Relaxed structures: P4/nmm TaMoN(001) on Fm-3m Ca(100)

8 cells of TaMoN(001) on 5 of Ca(100), with [1-10] along [01-3]; the film is strained by +1.1% and +1.1% in the plane and −0.5% along its normal. The learned potential PET-MAD placed the film on the substrate, for up to three pairs of terminations. DFT then relaxed up to 6 Å on each side of the interface, with the rest of the substrate held and the rest of the film rigid, and the same atoms of each slab alone.

The interface (25 Ca, 32 Mo, 32 N and 32 Ta atoms), relaxed in r2SCAN+rVV10:
121
Lattice="3.928 7.8559 0 -7.8559 3.928 0 0 0 40.32" pbc="T T F"
Ca -3.929 3.919 6.63
Ca -0.001 3.919 6.63
Ca -3.929 7.847 6.63
Ca -0.001 7.847 6.63
Ca -3.929 11.775 6.63
Ca -1.967 1.96 9.314
Ca -5.895 5.888 9.314
Ca -1.967 5.888 9.314
Ca 1.961 5.888 9.314
Ca -1.967 9.816 9.314
Ca 0 0 12.074
Ca -3.928 3.928 12.074
Ca 0 3.928 12.074
Ca -3.928 7.856 12.074
Ca 0 7.856 12.074
Ca -1.961 9.806 14.696
Ca -1.994 2.013 14.813
Ca 1.987 5.909 14.781
Ca -5.839 5.859 14.914
Ca -2.016 5.861 14.969
Ca -0.371 0.362 17.72
Ca 0.455 4.018 17.748
Ca 0.095 7.488 17.718
Ca -3.655 8.627 17.749
Ca -4.325 3.153 17.777
N -0.689 0.407 20.102
N -4.596 2.436 20.109
N -1.682 3.404 20.135
N 1.217 4.323 20.093
N 0.26 7.319 20.102
N -3.671 9.225 20.099
N -5.604 5.306 20.183
N -2.695 6.345 20.179
Ta -2.633 1.453 20.397
Ta -6.571 3.355 20.44
Ta 2.214 6.284 20.37
Ta -1.694 8.295 20.45
Ta 0.278 2.357 20.483
Ta -0.765 5.361 20.453
Ta -4.677 7.237 20.486
Ta -3.615 4.416 20.557
Mo -0.713 0.412 22.286
Mo -4.63 2.391 22.299
Mo -1.685 3.367 22.331
Mo 1.249 4.362 22.291
Mo 0.28 7.308 22.282
Mo -3.664 9.263 22.284
Mo -5.622 5.333 22.357
Mo -2.668 6.329 22.356
Mo -2.673 1.398 23.781
Mo 0.269 2.388 23.788
Mo -6.609 3.364 23.784
Mo -3.654 4.346 23.796
Mo -0.698 5.341 23.787
Mo 2.236 6.321 23.776
Mo -4.641 7.314 23.79
Mo -1.687 8.289 23.784
Ta -0.708 0.427 25.616
Ta -4.636 2.391 25.616
Ta -1.69 3.373 25.616
Ta 1.256 4.355 25.616
Ta -5.618 5.337 25.616
Ta -2.672 6.319 25.616
Ta 0.274 7.301 25.616
Ta -3.654 9.265 25.616
N -2.672 1.409 25.95
N 0.274 2.391 25.95
N -6.6 3.373 25.95
N -3.654 4.355 25.95
N -0.708 5.337 25.95
N 2.238 6.319 25.95
N -4.636 7.301 25.95
N -1.69 8.283 25.95
N -0.709 0.427 27.86
N -4.637 2.391 27.86
N -1.691 3.373 27.86
N 1.255 4.355 27.86
N -5.619 5.337 27.86
N -2.673 6.319 27.86
N 0.273 7.301 27.86
N -3.655 9.265 27.86
Ta -2.673 1.409 28.195
Ta 0.273 2.391 28.195
Ta -6.601 3.373 28.195
Ta -3.655 4.355 28.195
Ta -0.709 5.337 28.195
Ta 2.237 6.319 28.195
Ta -4.637 7.301 28.195
Ta -1.691 8.283 28.195
Mo -0.716 0.421 30.024
Mo -4.644 2.385 30.024
Mo -1.697 3.367 30.024
Mo 1.249 4.349 30.024
Mo -5.625 5.331 30.024
Mo -2.679 6.313 30.024
Mo 0.267 7.295 30.024
Mo -3.661 9.259 30.024
Mo -2.677 1.404 31.497
Mo 0.269 2.386 31.497
Mo -6.605 3.368 31.497
Mo -3.659 4.35 31.497
Mo -0.713 5.332 31.497
Mo 2.232 6.314 31.497
Mo -4.641 7.296 31.497
Mo -1.695 8.278 31.497
Ta -0.71 0.422 33.312
Ta -4.638 2.386 33.312
Ta -1.692 3.368 33.312
Ta 1.254 4.35 33.312
Ta -5.62 5.332 33.312
Ta -2.674 6.314 33.312
Ta 0.272 7.296 33.312
Ta -3.656 9.26 33.312
N -2.675 1.403 33.675
N 0.271 2.385 33.675
N -6.603 3.367 33.675
N -3.657 4.349 33.675
N -0.711 5.331 33.675
N 2.235 6.313 33.675
N -4.639 7.295 33.675
N -1.693 8.277 33.675

The strained slab of P4/nmm TaMoN(001) alone (32 Mo, 32 N and 32 Ta atoms), relaxed in r2SCAN+rVV10:
96
Lattice="3.928 7.8559 0 -7.8559 3.928 0 0 0 26.88" pbc="T T F"
N -0.709 0.428 6.662
N -4.637 2.392 6.662
N -1.691 3.374 6.662
N 1.255 4.356 6.662
N -5.619 5.338 6.662
N -2.673 6.32 6.662
N 0.273 7.302 6.662
N -3.655 9.266 6.662
Ta -2.673 1.41 7.05
Ta 0.273 2.392 7.05
Ta -6.601 3.374 7.05
Ta -3.655 4.356 7.05
Ta -0.709 5.338 7.05
Ta 2.237 6.32 7.05
Ta -4.637 7.302 7.05
Ta -1.691 8.284 7.05
Mo -0.709 0.428 8.848
Mo -4.637 2.392 8.848
Mo -1.691 3.374 8.848
Mo 1.255 4.356 8.848
Mo -5.619 5.338 8.848
Mo -2.673 6.32 8.848
Mo 0.273 7.302 8.848
Mo -3.655 9.266 8.848
Mo -2.673 1.41 10.325
Mo 0.273 2.392 10.325
Mo -6.601 3.374 10.325
Mo -3.655 4.356 10.325
Mo -0.709 5.338 10.325
Mo 2.236 6.32 10.325
Mo -4.637 7.302 10.325
Mo -1.691 8.284 10.325
Ta -0.709 0.428 12.151
Ta -4.637 2.392 12.151
Ta -1.691 3.374 12.151
Ta 1.254 4.356 12.151
Ta -5.619 5.338 12.151
Ta -2.673 6.32 12.151
Ta 0.273 7.302 12.151
Ta -3.655 9.266 12.151
N -2.674 1.41 12.485
N 0.272 2.392 12.485
N -6.602 3.374 12.485
N -3.656 4.356 12.485
N -0.71 5.338 12.485
N 2.236 6.32 12.485
N -4.638 7.302 12.485
N -1.692 8.284 12.485
N -0.71 0.428 14.395
N -4.638 2.392 14.395
N -1.692 3.374 14.395
N 1.254 4.356 14.395
N -5.62 5.338 14.395
N -2.674 6.32 14.395
N 0.272 7.302 14.395
N -3.656 9.266 14.395
Ta -2.674 1.41 14.73
Ta 0.272 2.392 14.73
Ta -6.602 3.374 14.73
Ta -3.656 4.356 14.73
Ta -0.71 5.338 14.73
Ta 2.236 6.319 14.73
Ta -4.638 7.301 14.73
Ta -1.692 8.284 14.73
Mo -0.717 0.422 16.56
Mo -4.645 2.386 16.56
Mo -1.699 3.368 16.56
Mo 1.247 4.35 16.56
Mo -5.627 5.332 16.56
Mo -2.681 6.314 16.56
Mo 0.265 7.296 16.56
Mo -3.663 9.26 16.56
Mo -2.679 1.405 18.032
Mo 0.267 2.387 18.032
Mo -6.607 3.369 18.032
Mo -3.661 4.351 18.032
Mo -0.715 5.333 18.032
Mo 2.231 6.315 18.032
Mo -4.643 7.297 18.032
Mo -1.697 8.279 18.032
Ta -0.711 0.423 19.847
Ta -4.639 2.387 19.847
Ta -1.693 3.369 19.847
Ta 1.252 4.351 19.847
Ta -5.621 5.333 19.847
Ta -2.675 6.315 19.847
Ta 0.271 7.297 19.847
Ta -3.657 9.261 19.847
N -2.677 1.403 20.21
N 0.269 2.385 20.21
N -6.605 3.368 20.21
N -3.659 4.349 20.21
N -0.713 5.332 20.21
N 2.233 6.314 20.21
N -4.641 7.295 20.21
N -1.695 8.277 20.21
